Relaxed structures: Pbam Ti9Se2(010) on P4/nmm BaHCl(001)

4 cells of Ti9Se2(010) on 5 of BaHCl(001), with [10-2] along [120]; the film is strained by +1.7% and −0.4% in the plane and −0.3% along its normal. The learned potential PET-MAD placed the film on the substrate, for up to three pairs of terminations. DFT then relaxed up to 6 Å on each side of the interface, with the rest of the substrate held and the rest of the film rigid, and the same atoms of each slab alone.

The interface (30 Ba, 30 Cl, 30 H, 16 Se and 72 Ti atoms), relaxed in r2SCAN+rVV10:
178
Lattice="4.369 8.7381 0 -8.7381 4.369 0 0 0 50.4" pbc="T T F"
Cl -6.553 4.371 7.611
Cl -2.184 4.371 7.611
Cl 2.185 4.371 7.611
Cl -2.184 8.74 7.611
Cl 2.185 8.74 7.611
Ba -4.367 2.184 8.649
Ba 0.002 2.184 8.649
Ba -4.367 6.553 8.649
Ba 0.003 6.553 8.649
Ba -4.367 10.922 8.649
H -2.189 2.182 10.143
H -4.37 4.366 10.143
H -0.001 4.366 10.143
H -6.558 6.551 10.143
H -2.189 6.552 10.143
H 2.18 6.552 10.143
H -4.37 8.735 10.143
H -0.001 8.735 10.143
H 4.368 8.735 10.143
H -2.189 10.921 10.143
Ba -6.557 4.371 11.631
Ba -2.188 4.371 11.631
Ba 2.181 4.371 11.631
Ba -2.188 8.74 11.631
Ba 2.181 8.74 11.631
Cl -4.369 2.184 12.623
Cl 0 2.185 12.623
Cl -4.369 6.554 12.623
Cl 0 6.554 12.623
Cl -4.369 10.923 12.623
Cl -6.554 4.369 14.826
Cl -2.184 4.369 14.826
Cl 2.184 4.369 14.826
Cl -2.185 8.738 14.826
Cl 2.184 8.738 14.826
Ba -4.369 2.184 15.821
Ba 0 2.185 15.821
Ba -4.369 6.554 15.821
Ba 0 6.554 15.821
Ba -4.369 10.923 15.821
H 0 0 17.318
H -2.184 2.184 17.318
H -4.369 4.369 17.318
H 0 4.369 17.318
H -6.554 6.554 17.318
H -2.184 6.554 17.318
H 2.184 6.554 17.318
H -4.369 8.738 17.318
H 0 8.738 17.318
H -2.185 10.923 17.318
Ba -6.554 4.369 18.815
Ba -2.184 4.369 18.815
Ba 2.184 4.369 18.815
Ba -2.185 8.738 18.815
Ba 2.184 8.738 18.815
Cl -4.369 2.184 19.811
Cl 0 2.185 19.811
Cl -4.369 6.554 19.811
Cl 0 6.554 19.811
Cl -4.369 10.923 19.811
Cl -6.554 4.369 22.013
Cl -2.184 4.369 22.013
Cl 2.184 4.369 22.013
Cl -2.185 8.738 22.013
Cl 2.184 8.738 22.013
Ba 0.008 2.148 22.969
Ba -4.371 2.204 23.014
Ba -4.381 6.582 22.998
Ba -4.355 10.908 22.976
Ba 0.009 6.567 23.081
H -2.136 2.145 24.427
H 0.068 4.263 24.432
H -4.41 4.412 24.442
H -2.26 6.631 24.424
H -6.574 6.544 24.54
H 2.319 6.527 24.529
H -0.013 8.827 24.468
H -4.374 8.786 24.602
H -2.239 10.922 24.589
H -4.357 13.042 24.567
Ba -2.14 4.39 25.864
Ba 2.133 4.344 26.007
Ba -6.531 4.375 26.018
Ba 2.16 8.753 25.98
Ba -2.149 8.735 26.067
Cl -0.04 6.553 26.397
Cl -4.197 2.326 26.716
Cl -4.29 6.463 26.852
Cl -0.094 2.124 26.966
Cl -4.363 10.783 27.562
Se -0.446 9.088 29.244
Ti -3.37 2.653 29.258
Se -5.794 3.849 29.274
Se 1.179 6.074 29.336
Se -6.564 7.221 29.29
Ti -4.222 6.006 29.365
Ti -0.642 2.09 29.47
Ti -5.186 9.411 29.578
Ti 2.146 8.555 29.789
Ti -1.782 4.821 30.055
Ti -3.934 11.838 30.128
Ti -2.758 8.275 30.257
Ti 0.752 4.112 31.027
Ti -7.01 5.325 31.027
Ti -0.385 7.167 31.08
Ti -1.555 10.709 31.065
Ti -4.196 4.182 31.53
Ti -5.164 7.552 31.624
Ti 0.865 9.703 31.555
Ti 2.45 6.517 31.666
Ti -1.73 2.943 31.949
Ti -2.823 6.393 32.18
Ti 3.561 8.894 32.206
Ti -3.926 9.862 32.164
Ti -0.631 5.282 33.086
Ti -1.735 8.663 33.093
Ti -2.874 12.117 33.053
Ti 0.545 2.251 33.172
Ti -4.554 2.334 33.501
Ti 2.084 4.538 33.485
Ti -5.583 5.614 33.465
Ti 0.939 7.781 33.48
Ti -2.026 1.348 34.394
Ti -3.119 4.625 34.394
Ti -4.211 7.901 34.394
Ti -5.303 11.178 34.394
Se -5.641 3.784 35.288
Se 0.912 5.969 35.288
Se -6.734 7.061 35.288
Se -0.18 9.246 35.288
Ti -0.475 3.671 35.477
Ti -8.121 4.763 35.477
Ti -1.568 6.948 35.477
Ti -2.66 10.225 35.477
Ti -3.749 2.577 36.715
Ti -4.841 5.853 36.715
Ti 1.712 8.038 36.715
Ti -5.933 9.13 36.715
Se -1.273 1.599 36.906
Se -2.365 4.876 36.906
Se -3.458 8.153 36.906
Se -4.55 11.429 36.906
Ti -6.398 3.539 37.797
Ti 0.155 5.723 37.797
Ti -7.49 6.816 37.797
Ti -0.937 9 37.797
Ti -0.149 0.152 38.685
Ti -1.241 3.428 38.685
Ti -2.334 6.705 38.685
Ti -3.426 9.982 38.685
Ti -3.916 4.356 39.038
Ti 2.638 6.541 39.038
Ti -5.008 7.633 39.038
Ti 1.545 9.818 39.038
Ti 1.417 4.313 40.012
Ti -6.228 5.405 40.012
Ti 0.325 7.59 40.012
Ti -0.767 10.867 40.012
Ti 0.114 2.06 40.661
Ti -0.979 5.337 40.661
Ti -2.071 8.614 40.661
Ti -3.163 11.891 40.661
Ti -2.606 2.976 41.076
Ti -3.699 6.253 41.076
Ti 2.855 8.437 41.076
Ti -4.791 9.529 41.076
Ti -5.091 3.966 42.025
Ti 1.462 6.15 42.025
Ti -6.183 7.242 42.025
Ti 0.37 9.427 42.025
Ti -0.068 3.82 42.694
Ti -7.714 4.913 42.694
Ti -1.16 7.097 42.694
Ti -2.253 10.374 42.694
Se -1.418 1.551 42.873
Se -2.511 4.828 42.873
Se -3.603 8.104 42.873
Se -4.695 11.381 42.873

The strained slab of Pbam Ti9Se2(010) alone (16 Se and 72 Ti atoms), relaxed in r2SCAN+rVV10:
88
Lattice="4.369 8.7381 0 -8.7381 4.369 0 0 0 26.88" pbc="T T F"
Se -5.723 3.752 6.578
Se 0.83 5.936 6.578
Se -6.816 7.028 6.578
Se -0.261 9.213 6.578
Ti -3.305 2.737 6.826
Ti -4.398 6.014 6.826
Ti 2.156 8.198 6.826
Ti -5.49 9.29 6.826
Ti -0.698 1.786 7.507
Ti -1.79 5.063 7.507
Ti -2.883 8.34 7.507
Ti -3.974 11.616 7.507
Ti 0.717 4.078 8.429
Ti -6.929 5.17 8.43
Ti -0.375 7.355 8.429
Ti -1.468 10.632 8.43
Ti -4.146 4.279 8.867
Ti 2.407 6.463 8.867
Ti -5.239 7.555 8.867
Ti 1.315 9.74 8.867
Ti -1.734 3.261 9.531
Ti -2.826 6.538 9.53
Ti 3.727 8.722 9.531
Ti -3.919 9.815 9.531
Ti 0.514 2.189 10.46
Ti -0.578 5.467 10.46
Ti -1.67 8.743 10.46
Ti -2.763 12.02 10.46
Ti -4.437 2.362 10.814
Ti 2.116 4.546 10.814
Ti -5.53 5.638 10.814
Ti 1.024 7.823 10.814
Ti -1.965 1.368 11.737
Ti -3.057 4.644 11.737
Ti -4.149 7.921 11.737
Ti -5.241 11.198 11.737
Se -5.579 3.804 12.631
Se 0.974 5.989 12.631
Se -6.672 7.081 12.631
Se -0.118 9.265 12.631
Ti -0.413 3.691 12.82
Ti -8.059 4.783 12.82
Ti -1.506 6.968 12.82
Ti -2.598 10.244 12.82
Ti -3.687 2.596 14.058
Ti -4.779 5.873 14.058
Ti 1.774 8.058 14.058
Ti -5.872 9.15 14.058
Se -1.211 1.619 14.249
Se -2.304 4.896 14.249
Se -3.396 8.172 14.249
Se -4.488 11.449 14.249
Ti -6.336 3.559 15.14
Ti 0.217 5.743 15.14
Ti -7.428 6.835 15.14
Ti -0.875 9.02 15.14
Ti -0.087 0.172 16.027
Ti -1.179 3.448 16.027
Ti -2.272 6.725 16.027
Ti -3.364 10.002 16.027
Ti -3.854 4.376 16.381
Ti 2.7 6.561 16.381
Ti -4.946 7.653 16.381
Ti 1.607 9.837 16.381
Ti 1.479 4.333 17.354
Ti -6.166 5.425 17.354
Ti 0.387 7.61 17.354
Ti -0.705 10.886 17.354
Ti 0.175 2.08 18.004
Ti -0.917 5.357 18.004
Ti -2.009 8.634 18.004
Ti -3.101 11.911 18.004
Ti -2.545 2.996 18.419
Ti -3.637 6.272 18.419
Ti 2.917 8.457 18.419
Ti -4.729 9.549 18.419
Ti -5.029 3.986 19.368
Ti 1.524 6.17 19.368
Ti -6.121 7.262 19.368
Ti 0.432 9.447 19.368
Ti -0.006 3.84 20.036
Ti -7.652 4.933 20.036
Ti -1.098 7.117 20.036
Ti -2.191 10.394 20.036
Se -1.357 1.571 20.215
Se -2.449 4.848 20.215
Se -3.541 8.124 20.215
Se -4.633 11.401 20.215
